Relaxed structures from a DFT study of a Si vacancy near the interface of pseudomorphic Si0.75Ge0.25 on Si(001)

They can include metastable forms and reference structures, such as a clean host or a free molecule. Learned potentials proposed many of the starting structures, and made any amorphous part.

A periodic cell (Ge30Si209, charge -4), relaxed in r2SCAN:
239
Lattice="12.174 0 0 0 12.174 0 0 0 32.9198" pbc="T T T"
Si 7.912 0.617 0.671
Si 11.556 1.875 0.677
Si 3.032 3.049 0.695
Si 6.672 4.304 0.672
Ge 10.334 5.494 0.699
Si 1.823 6.701 0.698
Si 5.466 7.944 0.694
Ge 9.117 9.151 0.7
Ge 0.625 10.324 0.679
Si 4.266 11.584 0.7
Si 6.102 6.122 2.046
Ge 0.008 0.042 2.079
Si 3.655 1.23 2.071
Ge 7.305 2.459 2.072
Si 10.962 3.649 2.097
Si 2.401 4.863 2.052
Si 9.744 7.325 2.116
Si 1.226 8.492 2.104
Si 4.853 9.754 2.08
Si 8.468 10.994 2.08
Ge 4.247 5.503 3.434
Si 7.907 6.716 3.435
Si 1.863 0.617 3.462
Si 5.467 1.804 3.456
Si 9.161 3.037 3.473
Si 0.6 4.283 3.454
Si 11.578 7.899 3.476
Si 3.039 9.142 3.465
Si 6.671 10.359 3.459
Ge 10.305 11.574 3.495
Si 6.086 0.006 4.84
Si 3.61 7.321 4.844
Si 7.296 8.519 4.793
Si 10.973 9.712 4.831
Si 2.465 10.977 4.826
Si 9.72 1.248 4.893
Ge 1.209 2.439 4.869
Ge 4.869 3.629 4.878
Ge 8.531 4.881 4.856
Si 0.003 6.079 4.858
Si 7.89 0.635 6.227
Si 1.824 6.676 6.233
Ge 5.482 7.878 6.215
Ge 9.138 9.073 6.212
Ge 0.624 10.361 6.233
Si 4.262 11.609 6.209
Si 11.537 1.822 6.277
Si 3.033 3.044 6.292
Si 6.708 4.248 6.273
Si 10.385 5.459 6.262
Si 3.659 1.216 7.63
Si 7.308 2.431 7.63
Si 2.433 4.869 7.637
Si 6.084 6.043 7.641
Si 9.725 7.238 7.635
Si 1.211 8.487 7.598
Ge 4.882 9.775 7.616
Ge 8.541 10.97 7.626
Si 0.002 0.021 7.655
Si 10.965 3.642 7.652
Si 1.839 0.614 9.006
Si 5.483 1.839 8.993
Si 9.133 3.014 9.009
Si 0.624 4.246 9.021
Si 4.268 5.428 9.008
Si 7.911 6.631 8.995
Ge 11.561 7.894 9.024
Ge 3.008 9.123 9.024
Si 6.716 10.34 9.017
Si 10.382 11.56 9.039
Ge 6.124 0.011 10.396
Si 9.739 1.195 10.385
Si 1.266 2.431 10.388
Si 4.876 3.625 10.404
Si 8.495 4.82 10.377
Si 0.031 6.049 10.412
Ge 3.659 7.242 10.441
Ge 7.32 8.486 10.396
Si 10.957 9.743 10.43
Si 2.382 10.969 10.396
Si 7.962 0.602 11.811
Ge 11.598 1.77 11.771
Si 3.065 3.025 11.795
Si 6.703 4.221 11.781
Ge 10.329 5.473 11.771
Si 1.811 6.632 11.835
Si 5.508 7.851 11.819
Si 9.145 9.135 11.804
Si 0.614 10.315 11.794
Ge 4.227 11.559 11.788
Si 3.64 1.214 13.195
Si 7.341 2.416 13.166
Ge 10.961 3.617 13.221
Si 2.445 4.813 13.201
Si 6.106 6.029 13.174
Si 9.706 7.308 13.168
Si 1.242 8.492 13.154
Ge 4.89 9.691 13.204
Si 8.543 10.946 13.181
Si 0.018 12.106 13.192
Si 1.839 0.549 14.543
Si 4.281 5.441 14.549
Si 7.912 6.664 14.55
Ge 11.558 7.914 14.549
Ge 5.519 1.778 14.591
Si 9.109 3.011 14.595
Si 0.646 4.185 14.591
Si 3.03 9.079 14.57
Si 6.743 10.332 14.576
Si 10.366 11.521 14.558
Si 8.522 4.846 15.931
Si 3.667 7.262 15.92
Si 7.321 8.493 15.915
Si 2.443 10.919 15.913
Ge 9.739 1.159 15.995
Ge 1.2 2.326 16.016
Si 4.889 3.648 15.953
Ge 0.019 6.026 15.961
Si 10.954 9.739 15.971
Si 6.159 12.1 16.013
Si 3.081 3.03 17.319
Si 6.722 4.222 17.317
Si 10.329 5.4 17.329
Si 1.872 6.682 17.318
Si 5.489 7.895 17.278
Si 9.116 9.095 17.308
Si 0.632 10.352 17.304
Si 4.263 11.536 17.282
Si 7.979 0.456 17.457
Si 11.555 1.656 17.481
Si 9.768 7.272 18.641
Si 1.201 8.507 18.636
Si 4.858 9.719 18.646
Si 3.678 1.2 18.653
Si 7.351 2.376 18.682
Si 10.953 3.579 18.698
Si 2.442 4.855 18.668
Si 6.106 6.071 18.653
Si 8.713 10.809 18.882
Si 12.097 11.944 18.898
Si 1.829 0.629 19.992
Si 5.498 1.81 20.018
Si 0.579 4.338 20.021
Si 4.266 5.49 20.013
Si 7.936 6.674 20.009
Si 11.466 8.203 19.985
Si 3.014 9.161 20
Si 6.697 10.311 19.986
Si 9.183 2.878 20.083
Si 10.66 10.645 20.691
Si 8.545 4.808 21.349
Si 12.111 6.262 21.291
Si 9.841 0.933 21.375
Si 1.192 2.474 21.356
Si 4.873 3.656 21.362
Si 3.632 7.334 21.354
Si 7.301 8.517 21.373
Si 2.432 11.004 21.378
Si 6.12 12.157 21.366
Si 9.204 9.361 22.484
Si 0.415 10.5 22.488
Si 7.936 0.641 22.727
Si 11.534 1.872 22.72
Si 3.023 3.083 22.707
Si 6.697 4.285 22.716
Si 10.339 5.562 22.682
Si 1.771 6.772 22.683
Si 5.46 7.936 22.711
Si 4.272 11.595 22.712
Si 9.733 7.477 23.924
Si 1.115 8.67 23.93
Si 10.949 3.728 24.046
Si 2.406 4.933 24.043
Si 0.01 0.048 24.051
Si 3.644 1.253 24.067
Si 7.296 2.463 24.07
Si 6.077 6.121 24.063
Si 4.856 9.769 24.07
Si 8.495 10.973 24.057
Si 1.816 0.651 25.429
Si 5.468 1.866 25.427
Si 9.128 3.097 25.412
Si 0.596 4.313 25.419
Si 4.239 5.522 25.411
Si 7.936 6.789 25.352
Si 11.54 7.986 25.358
Si 2.967 9.193 25.353
Si 6.681 10.38 25.432
Si 10.338 11.609 25.397
Si 8.518 4.944 26.739
Si 12.153 6.158 26.747
Si 3.607 7.367 26.738
Si 6.07 0.035 26.787
Si 9.734 1.259 26.769
Si 1.209 2.484 26.781
Si 4.85 3.696 26.778
Si 7.293 8.555 26.777
Si 10.942 9.785 26.764
Si 2.423 10.995 26.777
Si 7.905 0.649 28.135
Si 11.557 1.867 28.14
Si 3.033 3.086 28.148
Si 6.69 4.315 28.117
Si 10.338 5.525 28.12
Si 1.805 6.744 28.125
Si 5.448 7.948 28.113
Si 9.122 9.169 28.136
Si 0.595 10.384 28.135
Si 4.245 11.597 28.147
Si 12.168 0.036 29.501
Si 3.639 1.253 29.509
Si 7.292 2.479 29.491
Si 10.945 3.696 29.499
Si 2.419 4.917 29.497
Si 6.056 6.123 29.489
Si 9.723 7.337 29.497
Si 1.208 8.561 29.503
Si 4.862 9.765 29.497
Si 8.513 10.995 29.503
Si 1.818 0.636 30.875
Si 5.471 1.86 30.869
Si 9.116 3.075 30.863
Si 0.603 4.296 30.865
Si 4.244 5.509 30.873
Si 7.888 6.728 30.852
Si 11.555 7.934 30.857
Si 3.044 9.151 30.868
Si 6.686 10.376 30.863
Si 10.344 11.602 30.864
Si 6.081 0.025 32.234
Si 9.734 1.248 32.235
Si 1.209 2.465 32.234
Si 4.847 3.677 32.241
Si 8.481 4.895 32.213
Si 0.01 6.121 32.228
Si 7.268 8.54 32.222
Si 10.946 9.76 32.201
Si 2.466 10.984 32.224
Si 3.642 7.329 32.251

A periodic cell (Ge30Si209, charge -3, net moment 1 μB), relaxed in r2SCAN:
239
Lattice="12.174 0 0 0 12.174 0 0 0 32.9198" pbc="T T T"
Si 7.895 0.59 0.673
Si 11.547 1.85 0.682
Si 3.02 3.027 0.7
Si 6.661 4.279 0.672
Ge 10.323 5.471 0.696
Si 1.811 6.68 0.696
Si 5.448 7.915 0.688
Ge 9.098 9.128 0.695
Ge 0.61 10.303 0.679
Si 4.251 11.558 0.704
Si 6.095 6.103 2.044
Ge 0.004 0.024 2.081
Si 3.65 1.212 2.074
Ge 7.301 2.439 2.072
Si 10.958 3.633 2.096
Si 2.396 4.848 2.053
Si 9.738 7.307 2.11
Si 1.22 8.477 2.103
Si 4.846 9.731 2.078
Si 8.461 10.973 2.079
Ge 4.241 5.495 3.435
Si 7.902 6.707 3.432
Si 1.858 0.609 3.466
Si 5.463 1.796 3.457
Si 9.156 3.027 3.472
Si 0.595 4.275 3.456
Si 11.571 7.892 3.473
Si 3.033 9.134 3.465
Si 6.663 10.348 3.457
Ge 10.299 11.566 3.493
Si 6.089 0.003 4.84
Si 3.612 7.32 4.845
Si 7.296 8.516 4.792
Si 10.974 9.71 4.83
Si 2.469 10.975 4.828
Si 9.723 1.245 4.894
Ge 1.212 2.437 4.871
Ge 4.872 3.627 4.878
Ge 8.533 4.879 4.854
Si 0.004 6.079 4.858
Si 7.893 0.642 6.228
Si 1.825 6.685 6.233
Ge 5.484 7.887 6.214
Ge 9.139 9.082 6.209
Ge 0.625 10.369 6.231
Si 4.266 11.619 6.21
Si 11.54 1.828 6.278
Si 3.036 3.052 6.293
Si 6.711 4.255 6.271
Si 10.386 5.466 6.259
Si 3.67 1.231 7.634
Si 7.317 2.443 7.631
Si 2.442 4.883 7.636
Si 6.092 6.057 7.638
Si 9.733 7.253 7.631
Si 1.223 8.503 7.596
Ge 4.897 9.793 7.614
Ge 8.552 10.982 7.626
Si 0.014 0.033 7.657
Si 10.972 3.655 7.65
Si 1.851 0.635 9.009
Si 5.494 1.862 8.999
Si 9.142 3.036 9.012
Si 0.63 4.269 9.018
Si 4.277 5.452 9.007
Si 7.918 6.655 8.991
Ge 11.57 7.92 9.017
Ge 3.022 9.151 9.018
Si 6.728 10.366 9.021
Si 10.392 11.581 9.04
Ge 6.146 0.041 10.404
Si 9.756 1.221 10.389
Si 1.279 2.46 10.385
Si 4.891 3.656 10.406
Si 8.509 4.852 10.373
Si 0.048 6.083 10.403
Ge 3.685 7.279 10.432
Ge 7.338 8.514 10.397
Si 10.977 9.77 10.43
Si 2.407 10.996 10.4
Si 7.983 0.645 11.822
Ge 11.616 1.804 11.772
Si 3.075 3.06 11.791
Si 6.716 4.269 11.781
Ge 10.344 5.517 11.759
Si 1.833 6.684 11.814
Si 5.528 7.887 11.824
Si 9.163 9.17 11.802
Si 0.635 10.35 11.793
Ge 4.254 11.587 11.797
Si 3.658 1.251 13.19
Si 7.361 2.478 13.168
Ge 10.984 3.669 13.205
Si 2.478 4.879 13.174
Si 6.137 6.08 13.189
Si 9.733 7.35 13.168
Si 1.271 8.535 13.153
Ge 4.922 9.724 13.224
Si 8.566 10.982 13.183
Si 0.046 12.143 13.192
Si 0.677 4.272 14.546
Si 4.301 5.493 14.546
Ge 11.586 7.963 14.545
Si 1.868 0.581 14.551
Ge 5.532 1.835 14.579
Si 9.129 3.106 14.59
Si 7.95 6.724 14.569
Si 3.054 9.117 14.583
Si 6.782 10.367 14.598
Si 10.39 11.567 14.551
Ge 9.75 1.236 15.939
Ge 1.263 2.434 15.94
Si 4.915 3.704 15.948
Si 3.702 7.305 15.934
Si 2.471 10.95 15.943
Si 8.574 4.936 15.976
Ge 0.053 6.085 15.959
Si 7.383 8.543 15.966
Si 10.99 9.789 15.969
Si 6.161 12.156 15.991
Si 11.586 1.845 17.33
Si 3.115 3.067 17.317
Si 6.74 4.3 17.313
Si 1.901 6.713 17.325
Si 5.533 7.932 17.293
Si 0.648 10.373 17.327
Si 4.306 11.559 17.307
Si 7.971 0.576 17.396
Si 10.384 5.549 17.39
Si 9.2 9.159 17.367
Si 0.009 0.028 18.684
Si 3.689 1.223 18.658
Si 7.33 2.453 18.666
Si 10.976 3.671 18.676
Si 2.478 4.879 18.679
Si 6.15 6.128 18.685
Si 1.268 8.524 18.677
Si 4.942 9.744 18.677
Si 9.886 7.415 18.804
Si 8.685 10.961 18.809
Si 1.86 0.594 20.002
Si 5.502 1.827 20.021
Si 9.141 3.062 20.028
Si 0.634 4.261 20.025
Si 4.305 5.505 20.032
Si 3.089 9.166 20.01
Si 6.773 10.351 20.048
Si 7.986 6.76 20.052
Si 11.72 8.119 20.242
Si 10.568 11.485 20.247
Si 9.726 1.215 21.355
Si 1.2 2.409 21.364
Si 4.873 3.652 21.376
Si 8.541 4.894 21.381
Si 0.044 6.103 21.36
Si 3.69 7.335 21.382
Si 7.476 8.589 21.45
Si 2.152 10.859 21.354
Si 6.023 12.146 21.381
Si 11.872 10.047 22.053
Si 7.882 0.581 22.721
Si 11.527 1.816 22.737
Si 3.025 3.028 22.716
Si 6.7 4.264 22.729
Si 10.371 5.51 22.731
Si 1.842 6.701 22.745
Si 5.549 7.944 22.721
Si 9.422 9.236 22.747
Si 4.094 11.504 22.654
Si 0.999 8.602 23.855
Si 12.025 11.974 23.851
Si 3.584 1.164 24.044
Si 7.275 2.413 24.073
Si 10.936 3.659 24.075
Si 2.421 4.854 24.075
Si 6.07 6.088 24.082
Si 9.715 7.324 24.094
Si 4.792 9.735 24.052
Si 8.484 10.928 24.093
Si 1.685 0.506 25.29
Si 2.879 9.124 25.295
Si 5.421 1.797 25.407
Si 9.103 3.034 25.432
Si 0.586 4.249 25.435
Si 4.234 5.47 25.43
Si 7.892 6.685 25.437
Si 11.559 7.885 25.423
Si 6.626 10.341 25.415
Si 10.308 11.576 25.421
Si 1.164 2.36 26.718
Si 3.566 7.327 26.718
Si 2.37 10.934 26.723
Si 9.709 1.21 26.798
Si 4.832 3.628 26.776
Si 8.486 4.854 26.795
Si 12.147 6.073 26.799
Si 7.257 8.518 26.778
Si 10.922 9.727 26.764
Si 6.042 12.162 26.785
Si 7.872 0.601 28.146
Si 11.539 1.818 28.146
Si 2.99 3 28.105
Si 6.655 4.237 28.147
Si 1.8 6.686 28.143
Si 5.409 7.908 28.104
Si 9.096 9.127 28.134
Si 0.572 10.336 28.128
Si 4.195 11.549 28.114
Si 10.316 5.46 28.152
Si 3.613 1.201 29.496
Si 7.267 2.418 29.518
Si 10.933 3.641 29.52
Si 2.405 4.843 29.482
Si 6.03 6.081 29.482
Si 9.7 7.296 29.498
Si 1.191 8.517 29.501
Si 4.828 9.729 29.481
Si 8.491 10.95 29.506
Si 12.152 12.161 29.501
Si 7.863 6.689 30.848
Si 1.799 0.599 30.874
Si 5.438 1.811 30.876
Si 9.099 3.027 30.875
Si 0.593 4.257 30.871
Si 4.223 5.459 30.864
Si 11.535 7.901 30.855
Si 3.023 9.117 30.866
Si 6.655 10.34 30.855
Si 10.325 11.565 30.864
Si 9.723 1.21 32.245
Si 1.201 2.431 32.239
Si 4.835 3.642 32.243
Si 8.47 4.863 32.213
Si 0 6.093 32.226
Si 3.625 7.291 32.24
Si 7.247 8.508 32.216
Si 10.932 9.729 32.202
Si 2.453 10.953 32.225
Si 6.062 12.16 32.238

A periodic cell (Ge30Si209, charge -1, net moment 1 μB), relaxed in r2SCAN:
239
Lattice="12.174 0 0 0 12.174 0 0 0 32.9198" pbc="T T T"
Si 7.913 0.597 0.687
Si 11.564 1.854 0.691
Si 3.037 3.033 0.712
Si 6.681 4.286 0.692
Ge 10.344 5.476 0.712
Si 1.832 6.688 0.708
Si 5.47 7.925 0.704
Ge 9.121 9.134 0.71
Ge 0.63 10.311 0.687
Si 4.27 11.566 0.713
Ge 0.013 0.026 2.087
Si 3.66 1.216 2.082
Ge 7.31 2.442 2.084
Si 10.969 3.634 2.105
Si 2.407 4.852 2.063
Si 6.106 6.109 2.057
Si 9.751 7.31 2.119
Si 1.232 8.483 2.107
Si 4.857 9.739 2.086
Si 8.472 10.977 2.087
Ge 4.249 5.497 3.441
Si 7.912 6.71 3.439
Si 1.863 0.61 3.469
Si 5.47 1.797 3.464
Si 9.163 3.029 3.478
Si 0.602 4.276 3.462
Si 11.581 7.896 3.476
Si 3.04 9.137 3.467
Si 6.671 10.352 3.463
Ge 10.307 11.568 3.497
Si 6.088 0.002 4.843
Si 3.612 7.32 4.844
Si 7.296 8.516 4.795
Si 10.973 9.71 4.832
Si 2.466 10.974 4.828
Si 9.721 1.243 4.896
Ge 1.21 2.435 4.871
Ge 4.869 3.626 4.879
Ge 8.533 4.878 4.856
Si 0.004 6.079 4.859
Si 7.888 0.639 6.227
Si 1.822 6.684 6.229
Ge 5.48 7.885 6.209
Ge 9.136 9.081 6.207
Ge 0.619 10.367 6.228
Si 4.261 11.614 6.205
Si 11.535 1.825 6.274
Si 3.03 3.05 6.287
Si 6.707 4.253 6.266
Si 10.382 5.466 6.255
Si 12.173 0.028 7.648
Si 3.656 1.225 7.624
Si 7.304 2.439 7.625
Si 10.958 3.651 7.643
Si 2.428 4.878 7.628
Si 6.081 6.053 7.629
Si 9.723 7.25 7.625
Si 1.209 8.5 7.59
Ge 4.881 9.785 7.605
Ge 8.538 10.975 7.62
Si 1.833 0.63 8.995
Si 5.477 1.853 8.985
Si 9.126 3.03 9.002
Si 0.612 4.267 9.007
Si 4.261 5.446 8.993
Si 7.905 6.649 8.981
Ge 11.556 7.916 9.01
Ge 3.006 9.144 9.008
Si 6.709 10.353 9.008
Si 10.375 11.575 9.03
Ge 6.115 0.026 10.383
Si 9.731 1.212 10.376
Si 1.251 2.454 10.365
Si 4.866 3.645 10.385
Si 8.487 4.843 10.36
Si 0.025 6.076 10.393
Ge 3.659 7.268 10.414
Ge 7.314 8.502 10.384
Si 10.952 9.761 10.42
Si 2.378 10.988 10.382
Ge 10.319 5.509 11.743
Si 7.947 0.627 11.795
Ge 11.59 1.796 11.753
Si 3.045 3.056 11.763
Si 6.687 4.254 11.757
Si 1.81 6.673 11.801
Si 5.498 7.871 11.803
Si 9.135 9.159 11.788
Si 0.609 10.342 11.778
Ge 4.221 11.581 11.772
Si 7.317 2.454 13.135
Si 1.239 8.523 13.134
Si 3.612 1.246 13.156
Ge 10.955 3.658 13.182
Si 2.45 4.862 13.158
Si 6.094 6.056 13.165
Si 9.695 7.336 13.152
Ge 4.879 9.712 13.188
Si 8.527 10.971 13.162
Si 0.013 12.135 13.173
Si 1.833 0.574 14.53
Ge 5.473 1.837 14.541
Si 9.089 3.076 14.541
Si 0.649 4.251 14.527
Si 4.266 5.471 14.541
Si 7.899 6.701 14.538
Ge 11.553 7.943 14.519
Si 10.353 11.557 14.525
Si 3.023 9.103 14.56
Si 6.726 10.36 14.559
Ge 9.716 1.228 15.911
Ge 1.224 2.414 15.932
Si 8.514 4.889 15.918
Ge 0.019 6.063 15.929
Si 3.659 7.289 15.916
Si 7.305 8.525 15.912
Si 10.944 9.771 15.93
Si 2.438 10.94 15.911
Si 6.082 12.156 15.933
Si 4.871 3.681 15.952
Si 7.882 0.599 17.302
Si 11.549 1.817 17.325
Si 3.066 3.043 17.326
Si 6.705 4.284 17.305
Si 10.329 5.472 17.301
Si 1.86 6.698 17.305
Si 5.476 7.924 17.286
Si 9.122 9.129 17.279
Si 0.613 10.355 17.277
Si 4.257 11.549 17.292
Si 9.798 7.331 18.649
Si 1.191 8.512 18.64
Si 8.543 10.964 18.648
Si 3.633 1.189 18.673
Si 7.298 2.435 18.657
Si 10.947 3.653 18.665
Si 2.443 4.875 18.673
Si 6.115 6.121 18.672
Si 4.866 9.736 18.679
Si 12.114 12.141 18.664
Si 1.767 0.581 20.017
Si 5.467 1.812 20.018
Si 9.136 3.001 20.026
Si 0.593 4.305 20.023
Si 4.28 5.497 20.021
Si 7.975 6.733 20.016
Si 11.521 8.136 20.046
Si 3.001 9.138 20.014
Si 6.73 10.34 20.015
Si 10.385 11.338 20.057
Si 9.736 1.097 21.318
Si -0.001 6.209 21.315
Si 1.181 2.437 21.361
Si 4.871 3.654 21.371
Si 8.553 4.872 21.361
Si 3.72 7.346 21.376
Si 7.574 8.614 21.399
Si 2.166 10.87 21.398
Si 6.021 12.136 21.375
Si 7.89 0.58 22.717
Si 11.523 1.794 22.712
Si 3.023 3.041 22.713
Si 6.714 4.269 22.716
Si 10.388 5.514 22.711
Si 1.847 6.726 22.713
Si 5.622 7.968 22.701
Si 9.588 9.305 22.728
Si 0.155 10.183 22.733
Si 4.118 11.515 22.7
Si 3.623 1.201 24.065
Si 7.307 2.427 24.066
Si 10.956 3.655 24.058
Si 2.431 4.88 24.065
Si 6.114 6.108 24.067
Si 9.796 7.351 24.072
Si 1.172 8.523 24.087
Si 4.87 9.742 24.064
Si 8.568 10.959 24.089
Si 12.117 12.133 24.077
Si 1.799 0.585 25.42
Si 5.469 1.817 25.416
Si 9.131 3.052 25.432
Si 0.607 4.255 25.431
Si 4.268 5.489 25.416
Si 7.941 6.724 25.419
Si 3.034 9.133 25.418
Si 6.706 10.349 25.421
Si 11.583 7.876 25.497
Si 10.329 11.606 25.5
Si 6.093 0.003 26.787
Si 9.731 1.254 26.84
Si 1.21 2.424 26.788
Si 4.869 3.653 26.776
Si 8.527 4.883 26.786
Si 0.007 6.055 26.837
Si 3.643 7.305 26.783
Si 7.305 8.528 26.793
Si 10.957 9.741 26.811
Si 2.436 10.954 26.792
Si 3.044 3.041 28.144
Si 6.694 4.264 28.144
Si 5.473 7.911 28.145
Si 7.899 0.621 28.172
Si 11.571 1.842 28.18
Si 10.34 5.465 28.176
Si 1.837 6.688 28.17
Si 9.127 9.136 28.166
Si 0.614 10.347 28.163
Si 4.264 11.567 28.152
Si 0.008 0.002 29.524
Si 3.654 1.222 29.517
Si 7.291 2.444 29.528
Si 2.445 4.863 29.523
Si 6.077 6.084 29.512
Si 9.731 7.302 29.521
Si 1.224 8.521 29.524
Si 4.872 9.736 29.509
Si 8.518 10.964 29.527
Si 10.956 3.655 29.551
Si 1.832 0.612 30.887
Si 5.47 1.833 30.896
Si 9.12 3.038 30.894
Si 0.621 4.268 30.893
Si 4.261 5.476 30.892
Si 7.899 6.695 30.876
Si 11.564 7.908 30.873
Si 3.056 9.126 30.882
Si 6.689 10.35 30.882
Si 10.351 11.574 30.881
Si 8.493 4.868 32.237
Si 0.021 6.101 32.246
Si 7.274 8.515 32.237
Si 10.953 9.736 32.217
Si 2.475 10.962 32.236
Si 6.085 -0.001 32.252
Si 9.74 1.216 32.259
Si 1.222 2.437 32.253
Si 4.857 3.654 32.265
Si 3.652 7.303 32.26

A periodic cell (Ge30Si209, charge -1, net moment 1 μB), relaxed in r2SCAN:
239
Lattice="12.174 0 0 0 12.174 0 0 0 32.9198" pbc="T T T"
Si 7.905 0.604 0.675
Si 11.553 1.86 0.68
Si 3.026 3.038 0.698
Si 6.667 4.291 0.674
Ge 10.326 5.482 0.697
Si 1.816 6.689 0.699
Si 5.457 7.929 0.695
Ge 9.108 9.139 0.702
Ge 0.617 10.314 0.683
Si 4.259 11.569 0.707
Si 6.098 6.111 2.048
Ge 0.006 0.032 2.081
Si 3.652 1.221 2.075
Ge 7.302 2.448 2.074
Si 10.958 3.64 2.095
Si 2.399 4.855 2.055
Si 9.742 7.313 2.112
Si 1.223 8.485 2.103
Si 4.85 9.741 2.082
Si 8.466 10.983 2.081
Ge 4.244 5.496 3.437
Si 7.906 6.709 3.436
Si 1.859 0.612 3.466
Si 5.465 1.799 3.459
Si 9.157 3.03 3.473
Si 0.596 4.277 3.456
Si 11.575 7.895 3.475
Si 3.035 9.135 3.466
Si 6.667 10.353 3.46
Ge 10.303 11.569 3.495
Si 6.087 0.004 4.842
Si 3.612 7.318 4.845
Si 7.295 8.516 4.794
Si 10.972 9.71 4.832
Si 2.465 10.975 4.828
Si 9.72 1.245 4.895
Ge 1.209 2.437 4.872
Ge 4.869 3.627 4.88
Ge 8.533 4.878 4.857
Si 0.004 6.077 4.86
Si 7.89 0.637 6.229
Si 1.825 6.678 6.234
Ge 5.482 7.879 6.213
Ge 9.137 9.076 6.21
Ge 0.622 10.362 6.231
Si 4.263 11.611 6.209
Si 11.537 1.822 6.278
Si 3.033 3.046 6.292
Si 6.709 4.249 6.271
Si 10.386 5.46 6.261
Si 3.663 1.222 7.633
Si 7.31 2.436 7.633
Si 2.436 4.873 7.639
Si 6.087 6.048 7.639
Si 9.728 7.244 7.631
Si 1.215 8.494 7.597
Ge 4.887 9.781 7.611
Ge 8.545 10.973 7.624
Si 0.007 0.024 7.654
Si 10.967 3.645 7.654
Si 1.844 0.621 9.008
Si 5.486 1.848 8.999
Si 9.135 3.023 9.014
Si 0.627 4.254 9.024
Si 4.271 5.437 9.009
Si 7.913 6.64 8.992
Ge 11.564 7.904 9.019
Ge 3.015 9.134 9.018
Si 6.719 10.348 9.014
Si 10.385 11.567 9.037
Ge 6.13 0.018 10.395
Si 9.747 1.204 10.387
Si 1.273 2.44 10.39
Si 4.882 3.638 10.408
Si 8.499 4.835 10.378
Si 0.036 6.064 10.408
Ge 3.67 7.261 10.433
Ge 7.327 8.498 10.393
Si 10.966 9.753 10.427
Si 2.393 10.978 10.396
Si 7.968 0.614 11.808
Ge 11.606 1.783 11.771
Si 3.072 3.034 11.798
Si 6.704 4.247 11.785
Ge 10.333 5.493 11.766
Si 1.821 6.658 11.82
Si 5.515 7.869 11.817
Si 9.152 9.148 11.798
Si 0.622 10.329 11.79
Ge 4.24 11.565 11.789
Si 3.652 1.217 13.197
Si 7.344 2.436 13.155
Ge 10.972 3.64 13.21
Si 2.462 4.847 13.181
Si 6.115 6.063 13.187
Si 9.716 7.328 13.168
Si 1.253 8.512 13.152
Ge 4.903 9.704 13.216
Si 8.552 10.958 13.178
Si 0.03 12.119 13.19
Si 1.851 0.553 14.55
Ge 11.571 7.936 14.543
Ge 5.531 1.792 14.587
Si 9.111 3.044 14.575
Si 0.661 4.237 14.561
Si 4.281 5.473 14.551
Si 7.929 6.698 14.564
Si 3.037 9.094 14.578
Si 6.764 10.342 14.587
Si 10.377 11.534 14.55
Si 4.9 3.671 15.933
Si 8.533 4.872 15.93
Si 3.663 7.286 15.94
Si 2.453 10.924 15.938
Ge 9.743 1.189 15.956
Ge 1.242 2.388 15.958
Ge 0.033 6.058 15.96
Si 7.35 8.522 15.955
Si 10.97 9.758 15.97
Si 6.174 12.113 16.012
Si 3.1 3.06 17.303
Si 6.722 4.248 17.298
Si 10.339 5.449 17.321
Si 1.855 6.719 17.35
Si 5.5 7.907 17.285
Si 0.631 10.342 17.327
Si 4.289 11.541 17.293
Si 7.999 0.507 17.444
Si 11.572 1.783 17.367
Si 9.173 9.111 17.354
Si 3.716 1.23 18.632
Si 7.343 2.413 18.666
Si 10.964 3.632 18.673
Si 2.447 4.868 18.667
Si 6.099 6.076 18.652
Si 9.782 7.276 18.694
Si 1.157 8.518 18.726
Si 4.899 9.727 18.663
Si 0.032 12.137 18.737
Si 8.727 10.864 18.885
Si 1.892 0.653 19.98
Si 5.513 1.824 20.02
Si 9.157 3.003 20.033
Si 0.609 4.273 20.014
Si 4.268 5.486 20.017
Si 7.917 6.68 20.011
Si 3.037 9.149 20.006
Si 6.738 10.312 20.041
Si 11.466 8.027 20.148
Si 10.676 11.376 20.401
Si 12.136 6.113 21.331
Si 2.407 10.993 21.338
Si 9.787 1.173 21.401
Si 1.219 2.448 21.363
Si 4.873 3.654 21.367
Si 8.525 4.847 21.371
Si 3.63 7.317 21.363
Si 7.318 8.489 21.406
Si 6.099 12.16 21.369
Si 0.316 10.534 22.366
Si 9.26 9.125 22.555
Si 7.926 0.59 22.733
Si 3.031 3.077 22.72
Si 6.692 4.258 22.73
Si 10.336 5.501 22.723
Si 1.768 6.74 22.69
Si 5.456 7.91 22.721
Si 4.239 11.581 22.71
Si 11.56 1.896 22.751
Si 1.031 8.659 23.861
Si 12.14 0.021 24.024
Si 9.689 7.346 24.029
Si 8.542 10.884 24.004
Si 3.636 1.238 24.07
Si 7.298 2.425 24.078
Si 10.938 3.702 24.097
Si 2.401 4.916 24.064
Si 6.062 6.089 24.081
Si 4.837 9.749 24.06
Si 2.916 9.183 25.308
Si 1.795 0.618 25.404
Si 5.462 1.835 25.433
Si 9.113 3.054 25.44
Si 0.593 4.295 25.441
Si 4.227 5.496 25.427
Si 7.894 6.707 25.419
Si 11.523 7.952 25.371
Si 6.691 10.35 25.396
Si 10.32 11.572 25.397
Si 3.574 7.358 26.718
Si 9.719 1.216 26.782
Si 1.192 2.447 26.777
Si 4.842 3.666 26.787
Si 8.494 4.883 26.789
Si 12.151 6.138 26.767
Si 7.278 8.533 26.775
Si 10.932 9.756 26.769
Si 2.401 10.969 26.761
Si 6.073 12.171 26.774
Si 7.889 0.617 28.145
Si 11.545 1.837 28.145
Si 3.021 3.049 28.145
Si 6.667 4.272 28.15
Si 10.328 5.5 28.134
Si 1.8 6.724 28.135
Si 5.422 7.938 28.1
Si 9.107 9.146 28.138
Si 0.584 10.361 28.136
Si 4.236 11.568 28.129
Si 12.161 0.011 29.506
Si 3.633 1.222 29.505
Si 7.278 2.442 29.51
Si 10.939 3.671 29.505
Si 2.413 4.889 29.495
Si 6.037 6.11 29.484
Si 9.712 7.318 29.501
Si 1.2 8.543 29.508
Si 4.848 9.746 29.495
Si 8.503 10.969 29.51
Si 7.872 6.712 30.85
Si 1.813 0.615 30.875
Si 5.456 1.83 30.88
Si 9.109 3.052 30.867
Si 0.598 4.276 30.867
Si 4.233 5.49 30.873
Si 11.544 7.919 30.859
Si 3.035 9.136 30.871
Si 6.672 10.356 30.866
Si 10.335 11.582 30.867
Si 6.072 0.002 32.244
Si 9.73 1.23 32.241
Si 1.207 2.447 32.236
Si 4.84 3.661 32.242
Si 8.473 4.88 32.212
Si 0.003 6.107 32.229
Si 7.259 8.524 32.226
Si 10.94 9.745 32.209
Si 2.46 10.969 32.229
Si 3.633 7.312 32.251
